Relaxed point defects in CdGeCu2Te2Se2 (Fmm2)

Each is one defect in a periodic cell, named by the atoms that it adds and removes. Nearby atoms may have rearranged, and its site needn't be the most stable one. Unless it was free, the lattice is the bulk crystal's, which may come from another functional.

Cd in place of one Se atom (Cd7Cu12Ge6Se11Te12, charge -4), loosely relaxed in r2SCAN+rVV10:
48
Lattice="-8.4512 4.2035 5.7197 -8.4512 4.2035 -5.7197 -8.4512 -8.407 0" pbc="T T T"
Te -10.453 4.315 -4.266
Te -14.954 -4.241 -4.143
Te -10.439 -0.047 -4.049
Te -14.902 0.075 -3.993
Cu -10.409 2.209 -2.879
Cu -19.001 -2.135 -2.653
Cu -14.802 -2.15 -2.697
Cu -6.391 2.075 -2.672
Cu -10.471 -2.111 -2.516
Cu -14.719 2.126 -2.544
Se -12.473 2.135 -1.696
Se -12.699 -1.946 -1.519
Se -8.47 2.316 -1.461
Se -16.902 -2.155 -1.41
Se -21.091 -1.845 -1.442
Se -4.343 1.911 -1.381
Se -16.832 2.161 -1.363
Se -8.471 -1.84 -1.202
Cd -12.675 4.257 -0.218
Cd -12.535 -4.125 -0.08
Ge -8.408 -4.034 -0.064
Ge -13.042 0.183 -0.081
Ge -16.89 -4.134 -0.007
Cd -4.274 -4.123 0.002
Ge -4.235 0.027 0.147
Ge -16.865 4.143 0.055
Cd -16.961 -0.003 0.244
Ge -21.055 0.148 0.22
Cd -8.641 0.334 0.273
Te -14.821 -4.357 1.575
Te -10.488 4.001 1.573
Te -14.806 4.154 1.643
Te -10.389 -4.164 1.69
Te -10.932 -0.042 1.704
Te -6.272 0.015 1.74
Te -18.998 -0.235 2.148
Te -14.964 -0.11 2.178
Cu -14.485 -2.407 3.028
Cu -10.441 -2.111 3.146
Cu -19.236 -2.535 3.156
Cu -10.586 1.975 3.191
Cu -6.324 2.064 3.242
Cu -14.877 2.176 3.289
Cd -16.894 -1.612 3.736
Se -12.563 -2.101 4.277
Se -8.46 1.879 4.336
Se -12.696 2.357 4.32
Cd -16.796 -3.886 5.125

Cd in place of one Se atom (Cd7Cu12Ge6Se11Te12, charge -5, atomic moments summing to 0.7 μB), loosely relaxed in r2SCAN+rVV10:
48
Lattice="-8.4512 4.2035 5.7197 -8.4512 4.2035 -5.7197 -8.4512 -8.407 0" pbc="T T T"
Te -14.945 -4.254 -4.151
Te -10.483 4.315 -4.215
Te -10.447 -0.075 -4.073
Te -14.899 0.096 -4.05
Cu -10.381 2.174 -2.88
Cu -14.775 -2.136 -2.762
Cu -18.982 -2.07 -2.68
Cu -6.364 2.054 -2.695
Cu -10.479 -2.122 -2.516
Cu -14.718 2.118 -2.548
Se -12.467 2.102 -1.713
Se -16.864 -1.929 -1.541
Se -12.708 -1.917 -1.535
Se -8.444 2.265 -1.489
Se -21.042 -1.892 -1.401
Se -16.825 2.161 -1.36
Se -4.355 1.928 -1.344
Se -8.491 -1.825 -1.194
Cd -12.612 4.203 -0.179
Cd -12.63 -4.079 -0.052
Ge -16.945 -4.037 -0.078
Ge -8.42 -4.042 -0.11
Ge -13.054 0.194 -0.081
Cd -4.267 -4.135 -0.032
Ge -16.854 4.133 0.063
Ge -4.258 0.034 0.17
Ge -21.029 0.122 0.23
Cd -16.974 0.009 0.251
Cd -8.651 0.363 0.28
Te -14.852 -4.385 1.599
Te -10.423 -4.135 1.62
Te -14.789 4.127 1.633
Te -10.937 -0.035 1.711
Te -10.522 3.945 1.659
Te -6.29 0.027 1.771
Te -18.98 -0.263 2.19
Te -14.978 -0.104 2.196
Cu -14.418 -2.403 2.962
Cu -10.42 -2.116 3.126
Cu -19.25 -2.563 3.206
Cu -10.596 1.946 3.262
Cu -6.282 2.079 3.286
Cu -14.901 2.178 3.31
Cd -16.863 -1.673 3.722
Se -12.535 -2.123 4.271
Se -8.446 1.866 4.347
Se -12.723 2.365 4.345
Cd -16.864 -3.907 5.17

Cd in place of one Te atom (Cd7Cu12Ge6Se12Te11, charge +2), relaxed in r2SCAN+rVV10:
48
Lattice="-8.4512 4.2035 5.7197 -8.4512 4.2035 -5.7197 -8.4512 -8.407 0" pbc="T T T"
Te -14.811 -0.078 -4.046
Te -10.406 -0.023 -4.006
Te -10.593 4.226 -3.986
Cd -14.852 -4.218 -3.72
Cu -10.532 -2.158 -2.626
Cu -18.989 -2.074 -2.595
Cu -14.749 2.019 -2.567
Cu -10.56 2.088 -2.615
Cu -14.816 -1.904 -2.294
Cu -6.347 1.938 -2.266
Se -16.92 -2.351 -1.404
Se -8.417 -2.306 -1.446
Se -21.103 -1.912 -1.444
Se -12.622 -1.949 -1.4
Se -12.641 1.914 -1.421
Se -4.149 1.955 -1.401
Se -16.876 2.272 -1.421
Se -8.486 2.256 -1.396
Cd -8.393 -0.069 0.022
Cd -16.905 -0.016 -0.005
Cd -21.031 4.182 -0.041
Cd -12.601 4.215 -0.045
Cd -12.622 -4.204 0.068
Ge -8.399 -4.224 0.059
Ge -21.277 -0.001 0.066
Ge -12.652 0.011 0.083
Ge -4.18 -0.018 0.078
Ge -16.855 4.203 0.069
Ge -8.397 4.152 0.14
Te -10.38 -4.173 1.728
Te -6.182 -0.059 1.725
Te -19.186 -0.007 1.653
Te -10.632 0.028 1.716
Te -14.686 0.105 1.701
Te -10.429 4.199 1.717
Te -14.813 4.343 1.69
Te -14.838 -4.163 1.757
Cu -18.96 -2.079 3.089
Cu -10.522 -2.065 3.141
Cu -14.716 -1.997 3.102
Cu -6.269 2.076 3.087
Cu -14.755 2.221 3.134
Cu -10.535 2.117 3.157
Se -12.646 -2.283 4.266
Se -16.849 -1.938 4.268
Se -8.377 1.908 4.27
Se -12.652 2.283 4.293
Cd -8.499 4.191 5.595

Cd in place of one Te atom (Cd7Cu12Ge6Se12Te11, charge -2), loosely relaxed in r2SCAN+rVV10:
48
Lattice="-8.4512 4.2035 5.7197 -8.4512 4.2035 -5.7197 -8.4512 -8.407 0" pbc="T T T"
Cd -16.447 -4.337 -5.349
Te -10.586 4.265 -4.174
Te -14.897 0.035 -4.058
Te -10.468 0.013 -3.997
Cd -14.506 -4.092 -3.48
Cu -10.665 -2.21 -2.783
Cu -19.192 -2.071 -2.741
Cu -10.631 2.206 -2.691
Cu -14.719 2.128 -2.6
Cu -15.152 -1.77 -2.331
Cu -6.429 1.963 -2.346
Se -12.948 -2.457 -1.875
Se -8.559 -2.3 -1.502
Se -4.205 1.886 -1.483
Se -17.176 -2.327 -1.398
Se -21.183 -1.9 -1.434
Se -12.641 2.021 -1.413
Se -8.563 2.229 -1.411
Se -16.858 2.279 -1.444
Ge -12.45 -0.191 -0.141
Cd -12.713 -4.291 -0.018
Ge -8.47 -4.23 -0.002
Cd -8.479 -0.089 0.024
Cd -16.715 -0.01 -0.022
Ge -4.227 -0.045 0.044
Cd -12.627 4.255 -0.046
Ge -21.239 0.055 0.117
Ge -16.895 4.199 0.055
Ge -8.493 4.156 0.095
Te -18.965 -0.101 1.553
Te -14.523 0.047 1.62
Te -14.906 -4.138 1.712
Te -10.469 -4.133 1.662
Te -6.232 0.041 1.672
Te -14.865 4.276 1.701
Te -10.574 0.162 1.782
Te -10.474 4.208 1.766
Cu -14.765 -1.992 3.103
Cu -10.491 -2.014 3.063
Cu -14.873 2.115 3.083
Cu -6.373 2.142 3.117
Cu -18.884 -2.082 3.169
Cu -10.571 2.183 3.293
Se -12.598 -2.273 4.194
Se -12.778 2.226 4.3
Se -16.813 -2.055 4.407
Se -8.431 1.983 4.376
Cd -12.644 -0.092 5.662

Cd in place of one Te atom (Cd7Cu12Ge6Se12Te11, charge -4), loosely relaxed in r2SCAN+rVV10:
48
Lattice="-8.4512 4.2035 5.7197 -8.4512 4.2035 -5.7197 -8.4512 -8.407 0" pbc="T T T"
Cd -7.904 3.671 -4.935
Te -14.993 -0.05 -4.174
Te -10.496 0.051 -4.13
Te -10.626 4.26 -4.075
Cd -14.235 -3.905 -3.433
Cu -10.51 -2.079 -2.772
Cu -19.149 -2.033 -2.673
Cu -14.725 1.999 -2.661
Cu -6.594 2.172 -2.733
Cu -10.675 2.147 -2.648
Cu -15.012 -1.634 -2.227
Se -12.803 -2.345 -1.798
Se -4.305 1.889 -1.586
Se -16.852 2.167 -1.467
Se -17.086 -2.267 -1.429
Se -8.536 -1.851 -1.427
Se -21.16 -1.824 -1.371
Se -12.683 1.949 -1.364
Se -8.588 2.263 -1.403
Ge -8.509 -4.406 -0.443
Cd -12.604 -4.327 -0.06
Cd -12.624 4.257 -0.108
Ge -4.227 0.026 0.041
Ge -16.908 4.143 -0.041
Ge -12.446 -0.181 0.051
Cd -16.652 -0.036 0.057
Ge -8.474 4.194 0.062
Ge -21.094 0.133 0.167
Cd -8.439 0.128 0.177
Te -14.841 -4.175 1.614
Te -10.396 -4.2 1.582
Te -14.882 4.265 1.598
Te -18.841 -0.095 1.745
Te -10.48 4.262 1.707
Te -14.552 0.016 1.844
Te -6.158 0.041 1.781
Te -10.552 0.218 1.942
Cu -10.465 -2.09 2.991
Cu -14.909 2.217 3.133
Cu -14.834 -2.143 3.239
Cu -6.361 2.178 3.153
Cu -10.547 2.31 3.346
Cu -18.732 -2.148 3.35
Se -12.546 -2.28 4.194
Se -12.779 2.302 4.314
Se -8.406 2.022 4.424
Se -16.726 -2.72 4.605
Cd -12.741 -0.064 5.649

Cd in place of one Te atom (Cd7Cu12Ge6Se12Te11, charge -1, atomic moments summing to 0.7 μB), loosely relaxed in r2SCAN+rVV10:
48
Lattice="-8.4512 4.2035 5.7197 -8.4512 4.2035 -5.7197 -8.4512 -8.407 0" pbc="T T T"
Cd -16.456 -4.289 -5.435
Te -14.904 0.044 -4.051
Te -10.563 4.262 -4.142
Te -10.463 0.016 -3.992
Cd -14.472 -4.115 -3.488
Cu -10.673 -2.208 -2.783
Cu -19.181 -2.074 -2.725
Cu -10.623 2.203 -2.675
Cu -14.733 2.135 -2.579
Cu -15.143 -1.78 -2.338
Cu -6.421 1.928 -2.322
Se -12.947 -2.453 -1.855
Se -8.563 -2.301 -1.506
Se -4.196 1.886 -1.468
Se -17.161 -2.336 -1.408
Se -21.19 -1.914 -1.447
Se -12.641 2.019 -1.419
Se -8.548 2.235 -1.419
Se -16.868 2.278 -1.42
Ge -12.461 -0.185 -0.147
Cd -12.706 -4.294 -0.001
Ge -8.471 -4.219 0.004
Cd -8.455 -0.095 0.027
Ge -4.198 -0.052 0.044
Cd -16.709 -0.026 -0.031
Cd -21.099 4.136 -0.034
Cd -12.621 4.244 -0.041
Ge -21.235 0.019 0.071
Ge -16.901 4.21 0.056
Ge -8.481 4.153 0.101
Te -19.012 -0.088 1.53
Te -14.532 0.052 1.631
Te -14.905 -4.133 1.718
Te -10.467 -4.127 1.678
Te -6.207 0.033 1.679
Te -14.867 4.285 1.687
Te -10.579 0.137 1.784
Te -10.464 4.206 1.756
Cu -18.915 -2.069 3.132
Cu -14.765 -1.99 3.113
Cu -10.506 -2.011 3.11
Cu -14.872 2.125 3.082
Cu -6.38 2.142 3.113
Cu -10.581 2.171 3.265
Se -12.628 -2.272 4.225
Se -12.769 2.228 4.295
Se -16.845 -2.025 4.374
Se -8.438 1.986 4.366

Cd in place of one Ge atom (Cd7Cu12Ge5Se12Te12, charge -2), loosely relaxed in r2SCAN+rVV10:
48
Lattice="-8.4512 4.2035 5.7197 -8.4512 4.2035 -5.7197 -8.4512 -8.407 0" pbc="T T T"
Te -10.465 -0.012 -4.052
Te -14.854 0.067 -4.069
Te -14.678 -4.215 -4.009
Te -10.658 4.241 -4.002
Cu -14.787 -2.056 -2.678
Cu -10.575 -2.077 -2.572
Cu -19.023 -2.024 -2.644
Cu -6.344 2.046 -2.639
Cu -14.783 2.121 -2.571
Cu -10.585 2.095 -2.636
Se -16.895 -2.099 -1.567
Se -12.709 -1.926 -1.451
Se -8.468 2.082 -1.544
Se -8.461 -2.293 -1.423
Se -21.079 -1.98 -1.378
Se -12.669 1.904 -1.434
Se -4.283 1.947 -1.391
Se -16.91 2.264 -1.43
Cd -16.885 -4.209 0.005
Cd -12.766 -4.184 0.034
Cd -16.903 -0.029 -0.024
Cd -8.437 -0.01 -0.017
Ge -8.444 -4.222 0.056
Ge -21.101 -0.031 0.079
Ge -12.673 -0.017 0.065
Ge -4.239 0.008 0.082
Ge -16.894 4.185 0.058
Cd -12.561 4.15 0.052
Te -10.48 -4.141 1.633
Te -14.856 4.179 1.633
Te -19.101 0.019 1.74
Te -14.685 0.005 1.711
Te -10.662 0.032 1.717
Te -6.236 0.019 1.739
Te -14.797 -4.201 1.841
Te -10.519 4.205 1.843
Cu -10.556 -2.079 3.13
Cu -14.829 2.11 3.11
Cu -19.068 -2.078 3.182
Cu -14.777 -2.072 3.162
Cu -10.616 2.095 3.2
Cu -6.295 2.092 3.207
Se -12.645 -2.299 4.312
Se -16.921 -1.939 4.282
Se -8.461 1.896 4.287
Se -12.756 2.27 4.322
Cd -12.649 -0.021 5.677
Cd -8.446 4.182 5.703

Ge in place of one Se atom (Cd6Cu12Ge7Se11Te12, charge -2), relaxed in r2SCAN+rVV10:
48
Lattice="-8.4512 4.2035 5.7197 -8.4512 4.2035 -5.7197 -8.4512 -8.407 0" pbc="T T T"
Te -10.602 4.254 -4.056
Te -14.731 -4.219 -4.018
Te -14.921 0.045 -4.003
Te -10.468 -0.024 -4.018
Cu -10.54 2.137 -2.66
Cu -19.013 -2.075 -2.58
Cu -14.787 -2.101 -2.613
Cu -10.547 -2.126 -2.569
Cu -14.79 2.14 -2.588
Cu -6.405 2.081 -2.597
Se -12.643 1.992 -1.508
Se -16.898 -2.276 -1.409
Se -8.45 -2.209 -1.353
Se -21.117 -1.885 -1.378
Se -12.691 -1.921 -1.422
Se -4.301 1.897 -1.418
Se -16.892 2.21 -1.393
Se -8.493 2.261 -1.421
Ge -8.431 -4.342 -0.068
Cd -12.601 -4.203 -0.026
Cd -4.276 -4.203 0.016
Ge -12.73 0.069 0.046
Cd -12.649 4.209 -0.042
Ge -16.888 -4.206 0.073
Cd -16.921 -0.038 0.095
Cd -8.456 0.014 0.054
Ge -4.214 -0.015 0.088
Ge -21.103 0.087 0.112
Ge -16.893 4.162 0.071
Te -14.835 -4.219 1.666
Te -10.414 -4.187 1.687
Te -10.692 0.029 1.712
Te -6.22 0.049 1.739
Te -14.864 4.18 1.697
Te -10.46 4.19 1.693
Te -19.127 -0.08 1.821
Te -14.696 -0.109 1.781
Cu -10.503 -2.096 3.103
Cu -14.831 2.05 3.12
Cu -19.086 -2.18 3.237
Cu -14.747 -2.189 3.218
Cu -10.546 2.109 3.163
Cu -6.33 2.144 3.196
Ge -16.913 -1.913 3.993
Se -12.615 -2.217 4.257
Se -12.697 2.273 4.292
Se -8.44 1.906 4.353
Cd -16.853 -4.009 5.523

Ge in place of one Te atom (Cd6Cu12Ge7Se12Te11, charge -2), relaxed in r2SCAN+rVV10:
48
Lattice="-8.4512 4.2035 5.7197 -8.4512 4.2035 -5.7197 -8.4512 -8.407 0" pbc="T T T"
Cd -16.543 -4.149 -5.457
Te -10.469 0.006 -4.029
Te -14.925 0.076 -4.045
Te -10.585 4.211 -4.023
Ge -14.6 -4.225 -3.789
Cu -14.873 -2.14 -2.831
Cu -6.335 2.163 -2.694
Cu -19.061 -2.095 -2.586
Cu -10.627 -2.125 -2.639
Cu -10.581 2.105 -2.592
Cu -14.775 2.155 -2.584
Se -12.818 -1.998 -1.601
Se -16.915 -2.3 -1.471
Se -4.258 1.864 -1.482
Se -8.502 -2.269 -1.446
Se -21.147 -1.9 -1.376
Se -12.669 1.912 -1.409
Se -8.459 2.23 -1.437
Se -16.91 2.258 -1.438
Cd -12.711 -4.233 -0.132
Ge -8.485 -4.212 0.028
Ge -12.582 -0.104 0.022
Cd -16.844 -0.041 -0.022
Cd -8.416 -0.024 0.036
Ge -16.9 4.203 0.042
Cd -12.667 4.213 -0.03
Ge -8.45 4.181 0.036
Ge -4.151 -0.022 0.077
Ge -21.323 -0.018 0.263
Te -19.063 0.002 1.629
Te -14.881 -4.164 1.685
Te -10.513 -4.202 1.662
Te -14.628 -0.007 1.668
Te -6.18 0.056 1.715
Te -14.894 4.202 1.7
Te -10.451 4.223 1.708
Te -10.606 0.05 1.774
Cu -19.019 -2.06 3.134
Cu -10.589 -2.116 3.128
Cu -14.825 2.084 3.124
Cu -14.788 -2.071 3.154
Cu -10.55 2.154 3.195
Cu -6.345 2.158 3.167
Se -12.682 -2.343 4.323
Se -16.919 -1.961 4.317
Se -12.713 2.238 4.306
Se -8.447 1.986 4.36
Cd -12.692 -0.079 5.687

Ge in place of one Te atom (Cd6Cu12Ge7Se12Te11, charge -1, atomic moments summing to 0.6 μB), relaxed in r2SCAN+rVV10:
48
Lattice="-8.4512 4.2035 5.7197 -8.4512 4.2035 -5.7197 -8.4512 -8.407 0" pbc="T T T"
Cd -16.614 -4.247 -5.551
Te -10.621 4.244 -4.078
Te -14.883 -0.08 -4.032
Te -10.451 0.007 -4.025
Ge -14.667 -4.209 -3.883
Cu -14.829 -2.235 -2.62
Cu -19.064 -2.106 -2.593
Cu -10.593 -2.13 -2.634
Cu -14.771 2.043 -2.625
Cu -10.586 2.149 -2.644
Cu -6.377 2.202 -2.585
Se -8.46 -2.276 -1.455
Se -12.727 -1.953 -1.492
Se -4.246 1.921 -1.463
Se -16.897 2.257 -1.454
Se -16.931 -2.307 -1.441
Se -21.146 -1.904 -1.395
Se -12.663 1.922 -1.434
Se -8.496 2.27 -1.431
Cd -12.684 -4.21 -0.051
Ge -8.457 -4.223 0.036
Cd -16.866 -0.02 -0.02
Ge -12.624 -0.032 0.049
Cd -8.434 -0.022 0.005
Ge -16.892 4.194 0.034
Cd -12.642 4.214 -0.046
Ge -4.206 -0.007 0.057
Ge -8.448 4.193 0.075
Ge -21.3 -0.021 0.22
Te -19.087 -0.002 1.639
Te -14.875 -4.173 1.71
Te -10.476 -4.198 1.687
Te -14.654 0.028 1.694
Te -10.631 0.032 1.744
Te -6.211 -0.007 1.707
Te -10.459 4.229 1.716
Te -14.87 4.307 1.679
Cu -19.006 -2.059 3.136
Cu -10.588 -2.112 3.138
Cu -6.339 2.108 3.138
Cu -14.802 2.171 3.085
Cu -14.794 -2.062 3.154
Cu -10.568 2.141 3.159
Se -12.687 -2.331 4.322
Se -16.913 -1.967 4.324
Se -8.457 1.931 4.3
Se -12.712 2.259 4.295
Cd -12.658 -0.055 5.684

Ge in place of one Cu atom (Cd6Cu11Ge7Se12Te12, charge +3), loosely relaxed in r2SCAN+rVV10:
48
Lattice="-8.4512 4.2035 5.7197 -8.4512 4.2035 -5.7197 -8.4512 -8.407 0" pbc="T T T"
Te -14.725 -4.384 -4.086
Te -14.862 0.167 -4.055
Te -10.428 0.022 -3.973
Te -10.673 4.213 -3.986
Cu -18.98 -2.054 -2.662
Ge -14.783 -2.105 -2.726
Cu -10.606 -2.131 -2.652
Cu -10.571 2.117 -2.576
Cu -14.8 2.146 -2.464
Cu -6.343 2.056 -2.461
Se -21.095 -1.933 -1.469
Se -8.498 -2.295 -1.448
Se -16.885 -2.243 -1.395
Se -12.699 -1.951 -1.378
Se -12.669 1.931 -1.426
Se -4.2 1.87 -1.42
Se -16.945 2.32 -1.411
Se -8.477 2.253 -1.427
Cd -20.987 4.191 -0.054
Cd -12.667 -4.341 0.045
Ge -8.52 -4.231 0.008
Ge -21.061 -0.008 0.004
Cd -8.47 -0.034 -0.009
Cd -12.649 4.216 -0.018
Ge -4.226 -0.032 0.089
Cd -16.891 0.116 0.056
Ge -12.716 0.098 0.138
Ge -8.395 4.102 0.112
Ge -16.885 4.227 0.093
Te -14.858 -4.214 1.749
Te -10.447 -4.126 1.717
Te -19.131 -0.041 1.712
Te -10.674 0.038 1.712
Te -6.255 -0.043 1.7
Te -14.851 4.247 1.707
Te -10.432 4.199 1.681
Te -14.705 0.027 1.769
Cu -19.022 -2.148 3.126
Cu -14.804 -2.108 3.141
Cu -6.317 2.049 3.129
Cu -10.597 -2.037 3.161
Cu -10.563 2.128 3.168
Cu -14.818 2.157 3.158
Se -12.7 -2.275 4.285
Se -16.922 -1.946 4.261
Se -8.431 1.913 4.279
Se -12.687 2.274 4.295
Cd -8.584 4.196 5.639

Ge in place of one Cu atom (Cd6Cu11Ge7Se12Te12, charge +1), loosely relaxed in r2SCAN+rVV10:
48
Lattice="-8.4512 4.2035 5.7197 -8.4512 4.2035 -5.7197 -8.4512 -8.407 0" pbc="T T T"
Te -14.707 -4.137 -3.967
Te -14.823 0.045 -4.034
Te -10.409 0.033 -4.049
Te -10.73 4.227 -4.027
Cu -19.414 -2.07 -2.668
Cu -10.185 -2.076 -2.71
Cu -14.79 2.123 -2.559
Cu -10.593 2.122 -2.619
Cu -6.369 2.165 -2.522
Ge -14.746 -2.01 -2.199
Se -17.379 -2.33 -1.401
Se -8.243 -2.328 -1.379
Se -12.189 -1.947 -1.382
Se -12.669 1.909 -1.433
Se -4.243 1.89 -1.415
Se -8.512 2.246 -1.433
Se -16.909 2.266 -1.41
Se -21.356 -1.926 -1.338
Cd -21.035 4.135 -0.07
Cd -12.598 -4.252 0.006
Ge -4.271 -0.058 0.05
Cd -16.954 -0.045 -0.018
Cd -8.45 -0.032 -0.001
Cd -0.057 0.028 0.015
Cd -12.691 4.157 0.03
Ge -8.439 -4.285 0.052
Ge -21.126 0.038 0.07
Ge -12.572 -0.009 0.066
Ge -16.853 4.215 0.055
Ge -8.57 4.168 0.053
Te -14.911 -4.154 1.576
Te -14.671 -0.029 1.609
Te -10.415 -4.18 1.749
Te -19.127 0.004 1.742
Te -6.251 0.012 1.723
Te -10.619 0.054 1.756
Te -10.499 4.171 1.758
Te -14.891 4.266 1.753
Cu -14.692 2.079 3.02
Cu -6.428 2.172 3.03
Cu -19.053 -2.123 3.134
Cu -14.816 -2.108 3.067
Cu -10.554 -2.062 3.146
Cu -10.522 2.117 3.217
Se -12.705 -2.308 4.226
Se -16.918 -1.965 4.241
Se -8.43 1.958 4.328
Se -12.669 2.227 4.281

Ge in place of one Cd atom (Cd5Cu12Ge7Se12Te12, charge +2), loosely relaxed in r2SCAN+rVV10:
48
Lattice="-8.4512 4.2035 5.7197 -8.4512 4.2035 -5.7197 -8.4512 -8.407 0" pbc="T T T"
Ge -8.443 4.193 -5.669
Te -14.746 -4.164 -4.077
Te -10.594 4.24 -4.077
Te -14.851 0.021 -3.998
Te -10.462 0.017 -4.014
Cu -18.992 -2.102 -2.586
Cu -14.8 -2.093 -2.58
Cu -10.55 -2.067 -2.565
Cu -14.787 2.124 -2.574
Cu -10.537 2.144 -2.613
Cu -6.379 2.16 -2.631
Se -21.138 -1.995 -1.463
Se -12.663 1.904 -1.45
Se -4.236 1.935 -1.492
Se -16.898 -2.29 -1.415
Se -8.446 -2.347 -1.419
Se -12.677 -1.937 -1.43
Se -16.913 2.301 -1.449
Se -8.458 2.259 -1.414
Cd -12.668 -4.225 -0.027
Ge -21.102 -0.053 0
Cd -16.922 0.002 -0.005
Cd -8.425 -0.033 0.004
Ge -4.238 0.008 -0.014
Cd -12.67 4.146 0.001
Cd -21.111 4.172 -0.019
Ge -8.437 -4.223 0.134
Ge -12.679 -0.012 0.075
Ge -16.901 4.201 0.085
Ge -8.442 4.186 0.067
Te -14.875 -4.165 1.676
Te -10.473 -4.206 1.712
Te -19.153 0.03 1.74
Te -14.703 0.02 1.727
Te -10.647 -0.005 1.722
Te -6.181 0.013 1.721
Te -14.881 4.228 1.708
Te -10.452 4.209 1.691
Cu -18.981 -2.1 3.127
Cu -14.82 -2.093 3.148
Cu -10.574 -2.111 3.14
Cu -14.803 2.125 3.138
Cu -10.547 2.114 3.144
Cu -6.357 2.149 3.116
Se -12.684 -2.311 4.277
Se -8.442 2.049 4.319
Se -12.69 2.26 4.275
Se -16.914 -2.097 4.362

Ge in place of one Cd atom (Cd5Cu12Ge7Se12Te12, charge +1, atomic moments summing to 0.7 μB), relaxed in r2SCAN+rVV10:
48
Lattice="-8.4512 4.2035 5.7197 -8.4512 4.2035 -5.7197 -8.4512 -8.407 0" pbc="T T T"
Te -14.816 -4.188 -4.102
Te -10.547 4.229 -4.081
Te -14.872 0.018 -4.008
Te -10.448 0.009 -4.028
Cu -18.994 -2.108 -2.587
Cu -14.82 -2.118 -2.601
Cu -10.565 -2.062 -2.57
Cu -14.778 2.109 -2.572
Cu -10.521 2.136 -2.611
Cu -6.374 2.151 -2.617
Se -4.239 1.926 -1.462
Se -16.903 -2.312 -1.408
Se -8.446 -2.23 -1.427
Se -21.127 -1.971 -1.44
Se -12.702 -1.943 -1.436
Se -12.645 1.911 -1.447
Se -16.91 2.184 -1.436
Se -8.452 2.261 -1.399
Cd -12.687 -4.219 -0.01
Cd -16.942 -0.062 0.033
Ge -21.154 -0.029 0.033
Ge -4.201 -0.006 0.026
Cd -21.119 4.18 -0.013
Cd -12.642 4.157 0.008
Ge -8.44 -4.127 0.087
Ge -12.677 -0.013 0.063
Cd -8.419 0.006 0.053
Ge -16.887 4.089 0.062
Ge -8.441 4.18 0.091
Te -14.884 -4.164 1.733
Te -10.467 -4.209 1.693
Te -19.182 0.039 1.733
Te -14.696 0.039 1.713
Te -10.666 -0.01 1.725
Te -6.165 0.006 1.732
Te -14.873 4.228 1.692
Te -10.44 4.22 1.735
Cu -19 -2.067 3.14
Cu -10.571 -2.127 3.136
Cu -14.785 2.144 3.134
Cu -6.343 2.123 3.14
Cu -14.802 -2.053 3.152
Cu -10.533 2.1 3.152
Se -12.684 -2.3 4.285
Se -16.908 -1.849 4.31
Se -8.433 1.841 4.317
Se -12.673 2.263 4.281
Ge -8.468 4.201 5.567

Cd in place of one Cu atom (Cd13Cu23Ge12Se24Te24, charge +1), relaxed in r2SCAN+rVV10:
96
Lattice="12.6767 0 5.7197 0 -8.407 11.4394 0 -8.407 -11.4394" pbc="T T T"
Te 2.187 -8.619 -9.874
Cd 4.243 -8.499 -5.641
Ge 8.439 -8.411 -5.645
Te 2.209 -12.601 -4.018
Te 2 -8.385 -3.995
Te 6.458 -8.408 -3.97
Te 10.463 -8.425 -4.024
Te 2.214 -4.222 -4
Cu 2.116 -10.5 -2.606
Cu 6.349 -10.52 -2.559
Cu 10.564 -10.527 -2.605
Cu 6.332 -6.289 -2.573
Cu 10.483 -6.313 -2.644
Cu 2.111 -6.301 -2.54
Se 0.012 -14.53 -1.454
Se 0.007 -2.312 -1.452
Se 8.462 -10.703 -1.418
Se 4.224 -10.308 -1.441
Se 12.664 -10.338 -1.424
Se 4.225 -6.495 -1.415
Se 8.428 -6.126 -1.41
Se 12.499 -6.469 -1.303
Cd 4.313 -12.615 -0.088
Cd 8.434 -8.424 -0.013
Cd 4.21 -4.209 -0.011
Ge 8.47 -12.624 0.067
Ge 12.646 -8.455 0.112
Ge 4.226 -8.41 0.084
Ge 8.45 -4.2 0.078
Cd 12.64 -4.135 0.075
Te 2.043 -12.403 1.571
Te 6.451 -12.604 1.697
Te 10.472 -12.6 1.713
Te 2.202 -8.372 1.709
Te 6.241 -8.398 1.713
Te 10.626 -8.397 1.724
Te 2.01 -4.237 1.711
Te 6.421 -4.203 1.693
Te 10.432 -4.196 1.756
Cd 2.113 -14.716 3.08
Cu 6.415 -14.708 3.107
Cu 10.576 -14.713 3.109
Cu 6.348 -10.501 3.118
Cu 10.556 -10.494 3.126
Cu 6.341 -6.292 3.124
Cu 6.343 -2.109 3.112
Cu 10.559 -2.077 3.148
Cu 2.116 -10.426 3.192
Cu 2.11 -6.305 3.181
Cu 10.564 -6.306 3.169
Cu 2.109 -2.188 3.196
Se 8.488 -14.896 4.304
Se 4.238 -10.692 4.292
Se 12.668 -10.685 4.269
Se 8.449 -10.336 4.298
Se 8.44 -6.498 4.299
Se 4.234 -6.124 4.299
Se 12.673 -6.127 4.31
Se 4.239 -2.3 4.305
Se 8.442 -1.915 4.295
Se 4.397 -14.562 4.428
Cd 8.449 -12.615 5.706
Ge 12.636 -12.607 5.742
Cd 4.221 -8.405 5.715
Cd 12.672 -8.418 5.711
Cd 8.441 -4.207 5.698
Ge 4.243 -12.57 5.83
Ge 8.448 -8.416 5.791
Ge 4.231 -4.219 5.802
Ge 12.671 -4.207 5.797
Te 6.262 -12.603 7.443
Te 10.661 -12.607 7.423
Te 2.011 -8.407 7.428
Te 6.435 -8.41 7.42
Te 10.468 -8.408 7.419
Te 6.247 -4.191 7.431
Te 10.648 -4.21 7.415
Cu 2.126 -10.514 8.835
Cu 6.36 -10.504 8.845
Cu 10.568 -10.503 8.835
Cu 2.118 -6.3 8.825
Cu 6.352 -6.302 8.828
Cu 10.565 -6.31 8.831
Se 8.464 -10.693 10.016
Se 4.245 -10.342 9.99
Se 12.667 -10.323 10.025
Se 4.229 -6.496 9.98
Se 12.662 -6.495 10.017
Se 8.456 -6.129 10.005
Cd 8.447 -8.405 11.421
Cd 12.669 -4.222 11.434
Ge 4.272 -8.418 11.46
Ge 12.672 -8.402 11.517
Te 6.24 -8.404 13.15
Te 10.655 -8.408 13.142
Cd 12.592 -8.418 17.064
